Relaxed surfaces of ScHfRe3Al (P-3m1)

Miller indices refer to the conventional cell with roughly a = 5.2 Å, c = 8.6 Å. A slab's termination, or an adsorbate's site, needn't be the most stable one. Unless it was free, the lattice is the bulk crystal's, which may come from another functional.

A (0001) slab (4 Al, 4 Hf, 12 Re and 4 Sc atoms), relaxed in r2SCAN with the first 12 atoms held:
24
Lattice="5.2323 0 0 -2.6162 4.5313 0 0 0 31.6173" pbc="T T F"
Al 0 0 11.792
Hf 2.616 1.51 12.382
Re 0 1.547 13.918
Re -1.276 3.758 13.918
Re 1.276 3.758 13.918
Sc 2.616 1.51 15.534
Al 0 0 16.084
Sc 0 3.021 16.634
Re 1.34 0.774 18.25
Re 3.892 0.774 18.25
Re 2.616 2.984 18.25
Hf 0 3.021 19.785
Al 0 0 7.523
Sc 0 3.021 8.111
Re 1.331 0.769 9.671
Re 3.901 0.769 9.671
Re 2.616 2.994 9.671
Hf 0 3.021 11.21
Al 0 0 20.381
Hf 2.616 1.51 20.955
Re 0 1.532 22.501
Re -1.289 3.765 22.501
Re 1.289 3.765 22.501
Sc 2.616 1.51 23.919

A (0001) slab (8 Al, 8 Hf, 24 Re and 8 Sc atoms), relaxed in r2SCAN:
48
Lattice="5.2323 0 0 0 9.0627 0 0 0 32.1673" pbc="T T F"
Al 0 9.047 7.504
Sc 0 2.996 8.199
Sc 2.616 7.563 8.16
Re 0 7.498 9.65
Re 1.333 0.783 9.667
Re 3.9 0.783 9.667
Re 2.616 3.01 9.689
Re 1.291 5.28 9.674
Re 3.941 5.28 9.674
Hf 0 3.036 11.219
Hf 2.616 7.535 11.204
Al 2.616 4.532 11.8
Al 0 9.052 11.79
Hf 2.616 1.511 12.368
Hf 0 6.035 12.386
Re 0 1.552 13.916
Re 1.275 3.757 13.926
Re 3.957 3.757 13.926
Re 2.616 6.077 13.923
Re 1.345 8.285 13.915
Re 3.887 8.285 13.915
Sc 2.616 1.51 15.522
Sc 0 6.04 15.536
Al 2.616 4.532 16.094
Al 0 9.062 16.074
Sc 0 3.021 16.646
Sc 2.616 7.554 16.631
Re 1.341 0.775 18.242
Re 3.891 0.775 18.242
Re 0 7.517 18.244
Re 2.616 2.98 18.251
Re 1.271 5.309 18.252
Re 3.961 5.309 18.252
Hf 0 3.02 19.8
Hf 2.616 7.559 19.782
Al 2.616 4.542 20.377
Al 0 9.062 20.368
Hf 2.616 1.495 20.949
Hf 0 6.059 20.964
Re 0 1.522 22.479
Re 1.283 3.749 22.5
Re 3.949 3.749 22.5
Re 2.616 6.096 22.518
Re 1.325 8.314 22.493
Re 3.907 8.314 22.493
Sc 2.616 1.536 23.969
Sc 0 6.031 24.008
Al 2.616 4.547 24.663
